Relaxed surfaces of ZrHfB4 (P6/mmm)

Miller indices refer to the conventional cell with roughly a = 3.2 Å, c = 7.0 Å. A slab's termination, or an adsorbate's site, needn't be the most stable one. Unless it was free, the lattice is the bulk crystal's, which may come from another functional.

A (20-23) slab (36 B, 9 Hf and 9 Zr atoms), relaxed in r2SCAN with the first 21 atoms held:
54
Lattice="3.1521 0 0 1.576 16.2707 0 0 0 25.7828" pbc="T T F"
B 1.576 7.159 11.038
Hf 3.152 9.112 11.122
B 1.576 11.064 11.206
B 3.152 2.7 11.6
Zr 1.576 4.701 11.712
B 3.152 6.701 11.824
B 3.152 14.608 12.218
Hf 3.152 0.289 12.302
B 1.576 2.242 12.386
B 1.576 10.148 12.779
Zr 3.152 12.149 12.891
B 1.576 14.15 13.004
B 3.152 5.786 13.397
Hf 1.576 7.738 13.481
B 3.152 9.69 13.565
B 1.576 1.326 13.958
Zr 3.152 3.327 14.071
B 1.576 5.328 14.183
B 1.576 13.234 14.576
B 3.152 0.868 14.745
Hf 3.152 15.186 14.66
B 1.576 1.198 7.619
Hf 3.152 2.964 7.66
B 3.152 0.66 8.23
B 1.576 13.023 8.173
Zr 3.152 14.915 8.164
B 3.152 8.649 8.771
Hf 1.576 10.501 8.772
B 3.152 12.47 8.751
B 1.576 4.081 9.244
Zr 3.152 6.129 9.368
B 1.576 8.112 9.389
B 1.576 15.979 9.837
Hf 1.576 1.679 9.986
B 3.152 3.629 10.006
B 3.152 11.526 10.408
Zr 1.576 13.526 10.565
B 3.152 15.511 10.612
B 3.152 8.777 15.179
Zr 1.576 10.776 15.216
B 3.152 12.784 15.368
B 1.576 4.336 15.806
Hf 3.152 6.299 15.861
B 1.576 8.323 15.96
B 3.152 3.824 16.432
B 1.576 16.194 16.386
Zr 1.576 1.936 16.452
B 3.152 11.883 16.998
Hf 1.576 13.826 17.014
B 3.152 15.643 17
B 1.576 7.4 17.612
Zr 3.152 9.526 17.646
B 1.576 11.366 17.594
B 3.152 7.163 18.041
